Relaxed structures: P63/mmc WS2(0001) on F-43m ZnTe(111)B

7 cells of WS2(0001) on 4 of ZnTe(111)B, with [1-540] along [10-1]; the film is strained by +2.7% and +2.7% in the plane and −0.8% along its normal. The learned potential PET-MAD placed the film on the substrate, for up to three pairs of terminations. DFT then relaxed up to 6 Å on each side of the interface, with the rest of the substrate held and the rest of the film rigid, and the same atoms of each slab alone.

The interface (56 S, 28 Te, 28 W and 28 Zn atoms), relaxed in r2SCAN+rVV10:
140
Lattice="8.606 0 0 -4.303 7.453 0 0 0 60.48" pbc="T T F"
Te -0.002 0.243 7.144
Zn 4.298 2.672 7.111
Te -1.947 3.61 7.14
Te 1.938 3.608 7.139
Zn -2.308 6.126 7.11
Zn 2.311 6.12 7.109
Te 4.305 0.005 7.198
Zn 0.003 0.014 9.788
Zn -2.14 3.726 9.786
Zn 2.144 3.726 9.785
Zn 4.305 0.005 9.872
Te 2.147 1.25 10.715
Te 6.461 1.249 10.713
Te 0 4.966 10.714
Te 4.303 4.972 10.683
Zn 2.152 1.242 13.337
Zn 6.455 1.242 13.337
Zn 0 4.969 13.337
Zn 4.303 4.969 13.337
Te 0 2.484 14.215
Te 4.303 2.484 14.215
Te -2.151 6.211 14.215
Te 2.152 6.211 14.215
Zn 0 2.484 16.85
Zn 4.303 2.484 16.85
Zn -2.151 6.211 16.85
Zn 2.152 6.211 16.85
Te 0 0 17.729
Te 4.303 0 17.729
Te -2.151 3.726 17.729
Te 2.151 3.726 17.729
Zn 0 0 20.364
Zn 4.303 0 20.364
Zn -2.151 3.726 20.364
Zn 2.151 3.726 20.364
Te 2.152 1.242 21.242
Te 6.455 1.242 21.242
Te 0 4.969 21.242
Te 4.303 4.969 21.242
Zn 2.152 1.242 23.877
Zn 6.455 1.242 23.877
Zn 0 4.969 23.877
Zn 4.303 4.969 23.877
Te -0.005 2.474 24.755
Te 4.318 2.478 24.752
Te -2.147 6.208 24.752
Te 2.153 6.22 24.756
Zn -0.19 2.353 27.411
Zn 4.491 2.4 27.407
Zn -2.166 6.216 27.398
Zn 2.121 6.433 27.412
Te 2.146 3.724 27.881
Te 4.247 0.004 28.418
Te -2.129 3.769 28.419
Te 4.322 7.406 28.427
Zn 2.15 3.723 30.32
S -0.329 0.888 31.868
S 2.77 1.908 31.861
S 5.836 2.996 31.867
S 0.261 4.086 31.86
S 3.402 5.171 31.861
S -2.159 6.206 31.853
S 0.928 7.28 31.867
W 1.505 0.517 33.398
W 4.622 1.589 33.41
W -0.94 2.642 33.41
W 2.144 3.722 33.41
W 5.24 4.769 33.398
W -0.311 5.877 33.397
W 2.752 6.933 33.41
S 2.754 1.941 34.924
S 0.298 4.085 34.925
S 3.382 5.14 34.924
S -2.158 6.205 34.932
S -0.318 0.882 34.953
S 5.835 3.009 34.953
S 0.916 7.274 34.953
S 1.529 0.528 38.048
S 4.603 1.593 38.048
S -0.93 2.657 38.048
S 2.144 3.722 38.048
S 5.218 4.787 38.048
S -0.315 5.851 38.048
S 2.759 6.916 38.048
W -0.315 0.883 39.588
W 2.759 1.948 39.588
W 5.832 3.013 39.588
W 0.3 4.077 39.588
W 3.373 5.142 39.588
W -2.159 6.207 39.588
W 0.914 7.272 39.588
S 1.529 0.528 41.127
S 4.602 1.593 41.127
S -0.93 2.657 41.127
S 2.144 3.722 41.127
S 5.217 4.787 41.127
S -0.315 5.851 41.127
S 2.758 6.916 41.127
S -0.326 0.892 44.203
S 2.748 1.956 44.203
S 5.822 3.021 44.203
S 0.289 4.086 44.203
S 3.363 5.151 44.203
S -2.17 6.215 44.203
S 0.904 7.28 44.203
W 1.519 0.536 45.743
W 4.593 1.601 45.743
W -0.94 2.666 45.743
W 2.134 3.731 45.743
W 5.208 4.795 45.743
W -0.325 5.86 45.743
W 2.749 6.925 45.743
S -0.326 0.891 47.283
S 2.748 1.956 47.283
S 5.822 3.02 47.283
S 0.289 4.085 47.283
S 3.363 5.15 47.283
S -2.17 6.214 47.283
S 0.904 7.279 47.283
S 1.524 0.537 50.339
S 4.598 1.601 50.339
S -0.935 2.666 50.339
S 2.139 3.731 50.339
S 5.212 4.796 50.339
S -0.32 5.86 50.339
S 2.753 6.925 50.339
W -0.321 0.89 51.879
W 2.752 1.955 51.879
W 5.826 3.02 51.879
W 0.293 4.085 51.879
W 3.367 5.149 51.879
W -2.165 6.214 51.879
W 0.908 7.279 51.879
S 1.524 0.535 53.418
S 4.598 1.6 53.418
S -0.935 2.664 53.418
S 2.139 3.729 53.418
S 5.213 4.794 53.418
S -0.32 5.859 53.418
S 2.754 6.923 53.418

The strained slab of P63/mmc WS2(0001) alone (56 S and 28 W atoms), relaxed in r2SCAN+rVV10:
84
Lattice="8.606 0 0 -4.303 7.453 0 0 0 34.56" pbc="T T F"
S -0.309 0.881 6.511
S 2.765 1.946 6.511
S 5.838 3.01 6.511
S 0.306 4.075 6.511
S 3.379 5.14 6.511
S -2.153 6.205 6.511
S 0.92 7.269 6.511
W 1.535 0.527 8.046
W 4.608 1.591 8.046
W -0.924 2.656 8.046
W 2.149 3.721 8.046
W 5.223 4.785 8.046
W -0.31 5.85 8.046
W 2.764 6.915 8.046
S -0.309 0.881 9.581
S 2.765 1.946 9.581
S 5.839 3.01 9.581
S 0.306 4.075 9.581
S 3.38 5.14 9.581
S -2.153 6.204 9.581
S 0.921 7.269 9.581
S 1.536 0.521 12.659
S 4.609 1.585 12.659
S -0.923 2.65 12.659
S 2.151 3.715 12.659
S 5.224 4.78 12.659
S -0.308 5.844 12.659
S 2.765 6.909 12.659
W -0.308 0.876 14.199
W 2.765 1.941 14.199
W 5.839 3.006 14.199
W 0.306 4.07 14.199
W 3.38 5.135 14.199
W -2.152 6.2 14.199
W 0.921 7.264 14.199
S 1.536 0.521 15.738
S 4.609 1.585 15.738
S -0.923 2.65 15.738
S 2.15 3.715 15.738
S 5.224 4.78 15.738
S -0.309 5.844 15.738
S 2.765 6.909 15.738
S -0.319 0.884 18.815
S 2.755 1.949 18.815
S 5.828 3.014 18.815
S 0.296 4.079 18.815
S 3.37 5.143 18.815
S -2.163 6.208 18.815
S 0.911 7.273 18.815
W 1.526 0.529 20.354
W 4.599 1.594 20.354
W -0.933 2.659 20.354
W 2.141 3.724 20.354
W 5.214 4.788 20.354
W -0.318 5.853 20.354
W 2.755 6.918 20.354
S -0.319 0.884 21.894
S 2.755 1.948 21.894
S 5.828 3.013 21.894
S 0.296 4.078 21.894
S 3.369 5.143 21.894
S -2.163 6.207 21.894
S 0.911 7.272 21.894
S 1.531 0.53 24.951
S 4.604 1.594 24.951
S -0.928 2.659 24.951
S 2.145 3.724 24.951
S 5.219 4.789 24.951
S -0.313 5.853 24.951
S 2.76 6.918 24.951
W -0.315 0.883 26.49
W 2.759 1.948 26.49
W 5.833 3.013 26.49
W 0.3 4.077 26.49
W 3.374 5.142 26.49
W -2.159 6.207 26.49
W 0.915 7.272 26.49
S 1.531 0.528 28.029
S 4.605 1.593 28.029
S -0.928 2.657 28.029
S 2.146 3.722 28.029
S 5.219 4.787 28.029
S -0.313 5.852 28.029
S 2.76 6.916 28.029

The interface (56 S, 28 Te, 28 W and 28 Zn atoms), relaxed in r2SCAN+rVV10:
140
Lattice="8.606 0 0 -4.303 7.453 0 0 0 64" pbc="T T F"
Te 6.228 3.832 6.988
Zn 6.445 3.729 9.378
Zn 2.162 3.821 10.621
Zn 0.097 7.396 10.615
Zn 4.229 7.4 10.625
Te 2.164 1.238 10.842
Te -0.132 4.882 10.846
Te 6.462 1.397 10.853
Te 4.439 4.893 10.885
Zn 6.456 1.25 13.547
Zn -0.005 4.965 13.543
Zn 2.154 1.243 13.573
Zn 4.31 4.966 13.559
Te 0 2.484 14.395
Te 4.303 2.484 14.395
Te -2.151 6.211 14.395
Te 2.152 6.211 14.395
Zn 0 2.484 17.03
Zn 4.303 2.484 17.03
Zn -2.151 6.211 17.03
Zn 2.152 6.211 17.03
Te 0 0 17.908
Te 4.303 0 17.908
Te -2.151 3.726 17.908
Te 2.151 3.726 17.908
Zn 0 0 20.543
Zn 4.303 0 20.543
Zn -2.151 3.726 20.543
Zn 2.151 3.726 20.543
Te 2.152 1.242 21.422
Te 6.455 1.242 21.422
Te 0 4.969 21.422
Te 4.303 4.969 21.422
Zn 2.152 1.242 24.057
Zn 6.455 1.242 24.057
Zn 0 4.969 24.057
Zn 4.303 4.969 24.057
Te 0 2.484 24.935
Te 4.303 2.484 24.935
Te -2.151 6.211 24.935
Te 2.152 6.211 24.935
Zn 0.016 2.47 27.572
Zn 4.316 2.493 27.566
Zn -2.153 6.236 27.572
Zn 2.187 6.24 27.573
Te 0.021 0.01 28.424
Te -2.116 3.745 28.437
Te 2.152 3.751 28.439
Te 0.019 7.445 28.456
Zn 0.043 0.019 31.048
Zn 4.341 0.615 31.01
Zn 2.693 3.46 30.986
Zn 5.98 3.452 30.991
Te 2.128 1.245 32.143
Te 6.561 1.233 32.14
Te 4.339 5.051 32.139
S 5.109 0.81 35.533
S -0.408 1.878 35.524
S 2.662 2.947 35.525
S 5.738 4.002 35.528
S 0.201 5.072 35.52
S 3.269 6.144 35.528
S -2.261 7.191 35.528
W 6.96 0.462 37.062
W 1.432 1.521 37.059
W 4.502 2.587 37.062
W -1.026 3.65 37.062
W 2.044 4.719 37.061
W 5.114 5.779 37.062
W -0.418 6.843 37.065
S 5.116 0.813 38.6
S -0.41 1.876 38.596
S 2.659 2.943 38.596
S 5.734 4.005 38.597
S 0.202 5.07 38.596
S 3.272 6.139 38.597
S -2.262 7.199 38.598
S 6.969 0.455 41.701
S 1.437 1.52 41.701
S 4.51 2.585 41.701
S -1.022 3.649 41.701
S 2.051 4.714 41.701
S 5.125 5.779 41.701
S -0.408 6.843 41.701
W 5.125 0.81 43.241
W -0.408 1.875 43.241
W 2.666 2.94 43.241
W 5.739 4.005 43.241
W 0.207 5.069 43.241
W 3.281 6.134 43.241
W -2.252 7.199 43.241
S 6.969 0.455 44.78
S 1.436 1.52 44.78
S 4.51 2.584 44.78
S -1.023 3.649 44.78
S 2.051 4.714 44.78
S 5.124 5.779 44.78
S -0.408 6.843 44.78
S 5.114 0.819 47.856
S -0.418 1.884 47.856
S 2.655 2.948 47.856
S 5.729 4.013 47.856
S 0.197 5.078 47.856
S 3.27 6.142 47.856
S -2.262 7.207 47.856
W 6.959 0.464 49.396
W 1.427 1.528 49.396
W 4.5 2.593 49.396
W -1.032 3.658 49.396
W 2.041 4.723 49.396
W 5.115 5.787 49.396
W -0.418 6.852 49.396
S 5.114 0.818 50.936
S -0.418 1.883 50.936
S 2.655 2.947 50.936
S 5.729 4.012 50.936
S 0.197 5.077 50.936
S 3.27 6.141 50.936
S -2.262 7.206 50.936
S 6.964 0.464 53.992
S 1.431 1.529 53.992
S 4.505 2.593 53.992
S -1.028 3.658 53.992
S 2.046 4.723 53.992
S 5.12 5.788 53.992
S -0.413 6.852 53.992
W 5.119 0.818 55.532
W -0.414 1.882 55.532
W 2.66 2.947 55.532
W 5.733 4.012 55.532
W 0.201 5.077 55.532
W 3.274 6.141 55.532
W -2.258 7.206 55.532
S 6.964 0.462 57.071
S 1.432 1.527 57.071
S 4.505 2.592 57.071
S -1.027 3.656 57.071
S 2.046 4.721 57.071
S 5.12 5.786 57.071
S -0.412 6.851 57.071
